Relaxed crystal structures

Nb14CrB30 (P6/mmm), relaxed in r2SCAN:
{"group": "P6/mmm", "cell": {"a": 5.36, "c": 16.595}, "sites": [["Cr", "1a", 0, 0, 0], ["Nb", "2c", "1/3", "2/3", 0], ["Nb", "2e", 0, 0, 0.2009], ["Nb", "4h", "1/3", "2/3", 0.1994], ["Nb", "2e", 0, 0, 0.3999], ["Nb", "4h", "1/3", "2/3", 0.4003], ["B", "12n", 0.3305, 0, 0.0987], ["B", "12n", 0.3342, 0, 0.2996], ["B", "6k", 0.333, 0, 0.5]]}

Nb14CrB30 (P6/mmm), no spin, relaxed in r2SCAN:
{"group": "P6/mmm", "cell": {"a": 5.355, "c": 16.552}, "sites": [["Cr", "1a", 0, 0, 0], ["Nb", "2c", "1/3", "2/3", 0], ["Nb", "2e", 0, 0, 0.2004], ["Nb", "4h", "1/3", "2/3", 0.1971], ["Nb", "2e", 0, 0, 0.3981], ["Nb", "4h", "1/3", "2/3", 0.4002], ["B", "12n", 0.3297, 0, 0.0972], ["B", "12n", 0.3343, 0, 0.2986], ["B", "6k", 0.3328, 0, 0.5]]}

Nb14CoB30 (P6/mmm), relaxed in r2SCAN:
{"group": "P6/mmm", "cell": {"a": 5.353, "c": 16.616}, "sites": [["Co", "1a", 0, 0, 0], ["Nb", "2c", "1/3", "2/3", 0], ["Nb", "2e", 0, 0, 0.2021], ["Nb", "4h", "1/3", "2/3", 0.1997], ["Nb", "2e", 0, 0, 0.3993], ["Nb", "4h", "1/3", "2/3", 0.4006], ["B", "12n", 0.33, 0, 0.0988], ["B", "12n", 0.3345, 0, 0.2996], ["B", "6k", 0.3329, 0, 0.5]]}

Nb13VAlB30 (P-6m2), relaxed in r2SCAN:
{"group": "P-6m2", "cell": {"a": 5.336, "c": 16.623}, "sites": [["V", "1a", 0, 0, 0], ["Al", "1c", "1/3", "2/3", 0], ["Nb", "1e", "2/3", "1/3", 0], ["Nb", "2g", 0, 0, 0.2016], ["Nb", "2h", "1/3", "2/3", 0.2001], ["Nb", "2i", "2/3", "1/3", 0.1987], ["Nb", "2g", 0, 0, 0.3998], ["Nb", "2h", "1/3", "2/3", 0.4002], ["Nb", "2i", "2/3", "1/3", 0.4003], ["B", "12o", 0.3305, -0.0032, 0.0964], ["B", "12o", 0.334, 0.0006, 0.2993], ["B", "6m", 0.3329, -0.0001, 0.5]]}

TiNb13ReB30 (P-6m2), relaxed in r2SCAN:
{"group": "P-6m2", "cell": {"a": 5.35, "c": 16.594}, "sites": [["Re", "1a", 0, 0, 0], ["Ti", "1c", "1/3", "2/3", 0], ["Nb", "1e", "2/3", "1/3", 0], ["Nb", "2g", 0, 0, 0.2021], ["Nb", "2h", "1/3", "2/3", 0.1971], ["Nb", "2i", "2/3", "1/3", 0.1967], ["Nb", "2g", 0, 0, 0.3979], ["Nb", "2h", "1/3", "2/3", 0.4005], ["Nb", "2i", "2/3", "1/3", 0.4006], ["B", "12o", 0.3316, -0.0016, 0.0975], ["B", "12o", 0.3345, 0.0002, 0.299], ["B", "6m", 0.3325, -0.0001, 0.5]]}

TiNb10VB24 (P-6m2), relaxed in r2SCAN:
{"group": "P-6m2", "cell": {"a": 5.347, "c": 13.193}, "sites": [["V", "1a", 0, 0, 0], ["Ti", "1c", "1/3", "2/3", 0], ["Nb", "1e", "2/3", "1/3", 0], ["Nb", "2g", 0, 0, 0.2496], ["Nb", "2h", "1/3", "2/3", 0.2478], ["Nb", "2i", "2/3", "1/3", 0.2473], ["Nb", "1b", 0, 0, 0.5], ["Nb", "1d", "1/3", "2/3", 0.5], ["Nb", "1f", "2/3", "1/3", 0.5], ["B", "12o", 0.3305, -0.0018, 0.1203], ["B", "12o", 0.3337, 0.0001, 0.3737]]}

TiNb10VB24 (P-6m2), relaxed in r2SCAN:
{"group": "P-6m2", "cell": {"a": 5.346, "c": 26.38}, "sites": [["Nb", "1a", 0, 0, 0], ["Nb", "1c", "1/3", "2/3", 0], ["Nb", "1e", "2/3", "1/3", 0], ["V", "2g", 0, 0, 0.1227], ["Ti", "2h", "1/3", "2/3", 0.1236], ["Nb", "2i", "2/3", "1/3", 0.1237], ["Nb", "2g", 0, 0, 0.2484], ["Nb", "2h", "1/3", "2/3", 0.2469], ["Nb", "2i", "2/3", "1/3", 0.2467], ["Nb", "2g", 0, 0, 0.3732], ["Nb", "2h", "1/3", "2/3", 0.3737], ["Nb", "2i", "2/3", "1/3", 0.3739], ["Nb", "1b", 0, 0, 0.5], ["Nb", "1d", "1/3", "2/3", 0.5], ["Nb", "1f", "2/3", "1/3", 0.5], ["B", "12o", 0.3311, -0.0017, 0.0634], ["B", "12o", 0.3303, -0.0019, 0.1835], ["B", "12o", 0.3339, 0.0002, 0.3103], ["B", "12o", 0.3332, 0, 0.4368]]}

TiNb10VB24 (P-3m1), relaxed in r2SCAN:
{"group": "P-3m1", "cell": {"a": 5.345, "c": 26.405}, "sites": [["Nb", "1a", 0, 0, 0], ["Nb", "2d", "1/3", "2/3", -0.001], ["V", "2d", "1/3", "2/3", 0.1237], ["Ti", "2d", "2/3", "1/3", 0.1235], ["Nb", "2c", 0, 0, 0.1238], ["Nb", "2d", "1/3", "2/3", 0.2485], ["Nb", "2d", "2/3", "1/3", 0.2473], ["Nb", "2c", 0, 0, 0.2471], ["Nb", "2d", "1/3", "2/3", 0.3733], ["Nb", "2d", "2/3", "1/3", 0.3737], ["Nb", "2c", 0, 0, 0.3738], ["Nb", "1b", 0, 0, 0.5], ["Nb", "2d", "1/3", "2/3", 0.5003], ["B", "12j", 0.664, 0.6652, 0.0635], ["B", "12j", 0.6639, 0.6648, 0.1838], ["B", "12j", 0.6672, 0.6668, 0.3104], ["B", "12j", 0.6665, 0.6667, 0.4368]]}

Nb11VB23H (Cm), relaxed in r2SCAN:
{"group": "Cm", "cell": {"a": 5.375, "b": 9.301, "c": 13.093, "beta": 90.09}, "sites": [["Nb", "2a", 0, 0, 0], ["Nb", "2a", 0.001, 0, 0.2518], ["Nb", "2a", 0.0018, 0, 0.5036], ["Nb", "4b", 0.0007, 0.3336, 0.252], ["Nb", "4b", 0.0008, 0.334, 0.5046], ["Nb", "4b", 0.4991, 0.1643, 0.7484], ["Nb", "4b", 0.4997, 0.1668, 0.9988], ["V", "2a", 0.0033, 0, 0.748], ["B", "2a", 0.3301, 0, 0.8747], ["B", "2a", 0.334, 0, 0.1258], ["B", "2a", 0.3347, 0, 0.3807], ["B", "2a", 0.6666, 0, 0.1258], ["B", "2a", 0.6692, 0, 0.3796], ["B", "2a", 0.669, 0, 0.8715], ["B", "2a", 0.6801, 0, 0.628], ["B", "4b", 0.1643, 0.1658, 0.8704], ["B", "4b", 0.165, 0.1686, 0.627], ["B", "4b", 0.1671, 0.1668, 0.1256], ["B", "4b", 0.1672, 0.1675, 0.3795], ["B", "4b", 0.3336, 0.3332, 0.1252], ["B", "4b", 0.3341, 0.3348, 0.8714], ["B", "4b", 0.3346, 0.3332, 0.3783], ["B", "4b", 0.3378, 0.3346, 0.6284], ["H", "2a", 0.3017, 0, 0.6912]]}

Nb11VB23H (P1), relaxed in r2SCAN:
{"group": "P1", "cell": {"a": 5.38, "b": 5.372, "c": 13.082, "alpha": 90.07, "beta": 89.93, "gamma": 119.99}, "sites": [["V", "1a", -0.0022, -0.0035, -0.0021], ["Nb", "1a", 0.334, 0.6696, -0.0014], ["Nb", "1a", 0.6663, 0.3302, -0.0015], ["Nb", "1a", -0.0015, -0.0021, 0.2454], ["Nb", "1a", 0.3336, 0.6686, 0.2438], ["Nb", "1a", 0.6686, 0.3329, 0.2446], ["Nb", "1a", 0.0002, -0.0001, 0.4966], ["Nb", "1a", 0.3335, 0.6668, 0.4966], ["Nb", "1a", 0.6665, 0.3329, 0.4963], ["Nb", "1a", 0, 0.0006, 0.7488], ["Nb", "1a", 0.3326, 0.6669, 0.7498], ["Nb", "1a", 0.6654, 0.3336, 0.7498], ["H", "1a", 0.3115, 0.1005, 0.0811], ["B", "1a", 0.0007, 0.3298, 0.1194], ["B", "1a", 0.6718, 0.668, 0.1192], ["B", "1a", 0.678, -0.0017, 0.1192], ["B", "1a", 0.9954, 0.6611, 0.1205], ["B", "1a", 0.3318, 0.3386, 0.1202], ["B", "1a", 0.3338, -0.0005, 0.3676], ["B", "1a", 0.0006, 0.3333, 0.3702], ["B", "1a", 0.6667, 0.6661, 0.3702], ["B", "1a", 0.668, -0.0005, 0.3688], ["B", "1a", -0.001, 0.6648, 0.3689], ["B", "1a", 0.3337, 0.3345, 0.3688], ["B", "1a", 0.3334, 0.0001, 0.6228], ["B", "1a", -0.0004, 0.3335, 0.6232], ["B", "1a", 0.6662, 0.6665, 0.6232], ["B", "1a", 0.6663, 0.0002, 0.6229], ["B", "1a", -0.0004, 0.6665, 0.623], ["B", "1a", 0.3333, 0.334, 0.623], ["B", "1a", 0.3292, 0.0003, 0.8767], ["B", "1a", -0.0011, 0.3309, 0.8763], ["B", "1a", 0.6691, 0.6704, 0.8762], ["B", "1a", 0.6691, 0.0002, 0.8765], ["B", "1a", -0.0016, 0.6687, 0.8775], ["B", "1a", 0.3299, 0.3327, 0.8779]]}

Nb11VB23H (P1), relaxed in r2SCAN:
{"group": "P1", "cell": {"a": 7.019, "b": 7.012, "c": 7.02, "alpha": 100.04, "beta": 100.05, "gamma": 99.92}, "sites": [["V", "1a", 0.0006, -0.0021, 0.0014], ["Nb", "1a", 0.3328, 0.3332, 0.3352], ["Nb", "1a", 0.668, 0.6668, 0.6656], ["Nb", "1a", 0.3341, 0.8365, 0.8348], ["Nb", "1a", 0.663, 0.1653, 0.1644], ["Nb", "1a", -0.0011, 0.5007, 0.4994], ["Nb", "1a", 0.8339, 0.3345, 0.8329], ["Nb", "1a", 0.1665, 0.6682, 0.1673], ["Nb", "1a", 0.5007, -0.0003, 0.4997], ["Nb", "1a", 0.8337, 0.833, 0.3338], ["Nb", "1a", 0.1674, 0.1666, 0.6672], ["Nb", "1a", 0.501, 0.5003, -0.0012], ["H", "1a", 0.2143, 0.158, 0.9502], ["B", "1a", 0.6638, 0.4966, 0.3293], ["B", "1a", 0.0027, 0.8374, 0.6724], ["B", "1a", 0.6707, 0.0011, 0.8356], ["B", "1a", -0.0016, 0.3282, 0.1632], ["B", "1a", 0.3331, 0.6682, 0.4998], ["B", "1a", 0.1667, 0.4998, 0.8337], ["B", "1a", 0.4993, 0.8342, 0.1659], ["B", "1a", 0.833, 0.166, 0.4993], ["B", "1a", 0.1645, -0.0011, 0.3282], ["B", "1a", 0.5006, 0.3328, 0.667], ["B", "1a", 0.8367, 0.6711, 0.0013], ["B", "1a", 0.1627, 0.333, 0.0002], ["B", "1a", 0.4995, 0.6658, 0.332], ["B", "1a", 0.8375, 0.0018, 0.6717], ["B", "1a", 0.504, 0.1671, 0.8316], ["B", "1a", 0.8325, 0.4988, 0.1651], ["B", "1a", 0.1667, 0.8348, 0.5015], ["B", "1a", 0.0025, 0.6722, 0.8364], ["B", "1a", 0.3307, -0.0022, 0.1674], ["B", "1a", 0.6662, 0.3325, 0.4981], ["B", "1a", -0.0025, 0.1635, 0.3287], ["B", "1a", 0.3335, 0.5019, 0.6669], ["B", "1a", 0.6696, 0.8346, 0.0002]]}
